Relaxed structures: Fm-3m Ir(110) on R-3m Bi2Te3(0001)

8 cells of Ir(110) on 5 of Bi2Te3(0001), with [001] along [10-10]; the film is strained by +1.3% and −0.7% in the plane and +0.1% along its normal. The learned potential PET-MAD placed the film on the substrate, for up to three pairs of terminations. DFT then relaxed up to 6 Å on each side of the interface, with the rest of the substrate held and the rest of the film rigid, and the same atoms of each slab alone.

The interface (Bi30Ir72Te45), relaxed in r2SCAN+rVV10:
147
Lattice="0 7.6092 0 -10.983 -3.8046 0 0 0 56" pbc="T T F"
Te -10.976 -3.8 7.282
Te -8.779 0.005 7.282
Te -4.386 0.005 7.282
Te -6.583 3.81 7.282
Te -2.189 3.81 7.282
Bi -8.78 -2.531 8.989
Bi -10.976 1.273 8.989
Bi -6.583 1.273 8.989
Bi -2.19 1.273 8.989
Bi -4.386 5.078 8.989
Te -10.979 -1.264 11.053
Te -6.586 -1.264 11.053
Te -8.783 2.54 11.053
Te -4.39 2.54 11.053
Te -2.193 6.345 11.053
Bi -8.786 0 13.09
Bi -4.393 0 13.09
Bi 0 0 13.09
Bi -6.59 3.805 13.09
Bi -2.197 3.805 13.09
Te -8.786 -2.536 14.809
Te -6.59 1.268 14.809
Te -2.197 1.268 14.809
Te -4.393 5.073 14.809
Te 0 5.073 14.809
Te -6.59 -1.268 17.821
Te -8.786 2.536 17.821
Te -4.393 2.536 17.821
Te 0 2.536 17.821
Te -2.197 6.341 17.821
Bi -8.786 0 19.54
Bi -4.393 0 19.54
Bi 0 0 19.54
Bi -6.59 3.805 19.54
Bi -2.197 3.805 19.54
Te -8.786 -2.536 21.578
Te -6.59 1.268 21.578
Te -2.197 1.268 21.578
Te -4.393 5.073 21.578
Te 0 5.073 21.578
Bi -6.59 -1.268 23.617
Bi -8.786 2.536 23.617
Bi -4.393 2.536 23.617
Bi 0 2.536 23.617
Bi -2.197 6.341 23.617
Te -8.786 0 25.336
Te -4.393 0 25.336
Te 0 0 25.336
Te -6.59 3.805 25.336
Te -2.197 3.805 25.336
Te -8.786 -2.536 28.348
Te -6.59 1.268 28.348
Te -2.197 1.268 28.348
Te -4.393 5.073 28.348
Te 0 5.073 28.348
Bi -6.59 -1.268 30.067
Bi -8.786 2.536 30.067
Bi -4.393 2.536 30.067
Bi 0 2.536 30.067
Bi -2.197 6.341 30.067
Te -8.826 -0.068 32.075
Te -4.392 -0.014 32.108
Te -0.002 0.035 32.149
Te -6.526 3.779 32.141
Te -2.183 3.804 32.134
Bi -6.503 1.269 33.716
Bi -0.088 5.132 33.7
Bi -8.527 -2.452 34.113
Bi -2.427 2.777 36.008
Te -10.438 -1.017 36.114
Te -8.468 2.742 36.077
Te -5.338 2.782 36.115
Bi -3.83 -1.011 36.291
Te -6.979 -1.045 36.579
Te -0.703 6.591 36.566
Ir -10.752 -2.854 38.028
Ir -10.741 0.831 38.047
Ir -8.042 0.912 38.027
Ir -5.269 0.933 37.957
Ir -2.508 0.885 37.994
Ir -8.059 4.611 38.016
Ir -5.31 4.679 37.952
Ir -2.511 4.684 37.975
Ir -3.909 -1.016 39.336
Ir -3.885 2.797 39.33
Ir -9.39 -1.021 39.371
Ir -6.649 -1.015 39.377
Ir -9.403 2.782 39.374
Ir -6.64 2.782 39.36
Ir -1.188 2.783 39.361
Ir -1.137 6.595 39.389
Ir -10.76 -2.906 40.694
Ir -10.766 0.867 40.7
Ir -8.013 0.89 40.688
Ir -5.277 0.888 40.668
Ir -2.538 0.876 40.67
Ir -8.015 4.672 40.687
Ir -5.273 4.686 40.657
Ir -2.53 4.693 40.669
Ir -9.394 -1.019 42.065
Ir -6.644 -1.02 42.07
Ir -3.902 -1.018 42.056
Ir -9.39 2.787 42.069
Ir -6.637 2.786 42.066
Ir -3.903 2.786 42.06
Ir -1.166 2.783 42.065
Ir -1.158 6.591 42.067
Ir -10.766 -2.921 43.413
Ir -10.766 0.884 43.413
Ir -8.021 0.884 43.413
Ir -5.275 0.884 43.413
Ir -2.529 0.884 43.413
Ir -8.021 4.689 43.413
Ir -5.275 4.689 43.413
Ir -2.529 4.689 43.413
Ir -9.393 -1.019 44.73
Ir -6.648 -1.019 44.73
Ir -3.902 -1.019 44.73
Ir -9.393 2.786 44.73
Ir -6.648 2.786 44.73
Ir -3.902 2.786 44.73
Ir -1.156 2.786 44.73
Ir -1.156 6.59 44.73
Ir -10.764 -2.921 46.11
Ir -10.764 0.884 46.11
Ir -8.018 0.884 46.11
Ir -5.273 0.884 46.11
Ir -2.527 0.884 46.11
Ir -8.018 4.688 46.11
Ir -5.273 4.688 46.11
Ir -2.527 4.688 46.11
Ir -9.39 -1.019 47.508
Ir -6.644 -1.019 47.508
Ir -3.898 -1.019 47.508
Ir -9.39 2.786 47.508
Ir -6.644 2.786 47.508
Ir -3.898 2.786 47.508
Ir -1.152 2.786 47.508
Ir -1.152 6.591 47.508
Ir -10.762 -2.922 48.707
Ir -10.762 0.883 48.707
Ir -8.016 0.883 48.707
Ir -5.271 0.883 48.707
Ir -2.525 0.883 48.707
Ir -8.016 4.688 48.707
Ir -5.271 4.688 48.707
Ir -2.525 4.688 48.707

The strained slab of Fm-3m Ir(110) alone (Ir72), relaxed in r2SCAN+rVV10:
72
Lattice="0 7.6092 0 -10.983 -3.8046 0 0 0 24" pbc="T T F"
Ir -10.731 -2.923 6.712
Ir -10.73 0.882 6.712
Ir -7.985 0.882 6.712
Ir -5.239 0.882 6.712
Ir -2.493 0.882 6.712
Ir -7.984 4.686 6.712
Ir -5.239 4.686 6.712
Ir -2.493 4.686 6.712
Ir -9.358 -1.021 7.913
Ir -6.612 -1.021 7.913
Ir -3.866 -1.021 7.913
Ir -9.358 2.784 7.913
Ir -6.612 2.784 7.913
Ir -3.866 2.784 7.913
Ir -1.12 2.784 7.913
Ir -1.12 6.588 7.913
Ir -10.731 -2.923 9.304
Ir -10.731 0.882 9.303
Ir -7.985 0.882 9.304
Ir -5.239 0.882 9.303
Ir -2.494 0.882 9.304
Ir -7.985 4.686 9.303
Ir -5.239 4.686 9.304
Ir -2.493 4.686 9.304
Ir -9.358 -1.021 10.663
Ir -6.612 -1.02 10.663
Ir -3.866 -1.02 10.663
Ir -9.358 2.784 10.663
Ir -6.612 2.784 10.663
Ir -3.866 2.784 10.663
Ir -1.121 2.784 10.663
Ir -1.121 6.589 10.663
Ir -10.731 -2.923 12.007
Ir -10.731 0.882 12.007
Ir -7.985 0.882 12.007
Ir -5.239 0.882 12.007
Ir -2.494 0.882 12.007
Ir -7.985 4.686 12.007
Ir -5.239 4.686 12.007
Ir -2.494 4.686 12.007
Ir -9.358 -1.021 13.324
Ir -6.612 -1.021 13.324
Ir -3.866 -1.021 13.324
Ir -9.358 2.784 13.324
Ir -6.612 2.784 13.324
Ir -3.866 2.784 13.324
Ir -1.121 2.784 13.324
Ir -1.121 6.588 13.324
Ir -10.729 -2.923 14.704
Ir -10.729 0.882 14.704
Ir -7.983 0.881 14.704
Ir -5.237 0.881 14.704
Ir -2.492 0.881 14.704
Ir -7.983 4.686 14.704
Ir -5.237 4.686 14.704
Ir -2.492 4.686 14.704
Ir -9.354 -1.021 16.102
Ir -6.609 -1.021 16.102
Ir -3.863 -1.021 16.102
Ir -9.354 2.784 16.102
Ir -6.609 2.784 16.102
Ir -3.863 2.784 16.102
Ir -1.117 2.784 16.102
Ir -1.117 6.588 16.102
Ir -10.727 -2.924 17.301
Ir -10.727 0.881 17.301
Ir -7.981 0.881 17.301
Ir -5.235 0.881 17.301
Ir -2.49 0.881 17.301
Ir -7.981 4.685 17.301
Ir -5.235 4.685 17.301
Ir -2.49 4.685 17.301
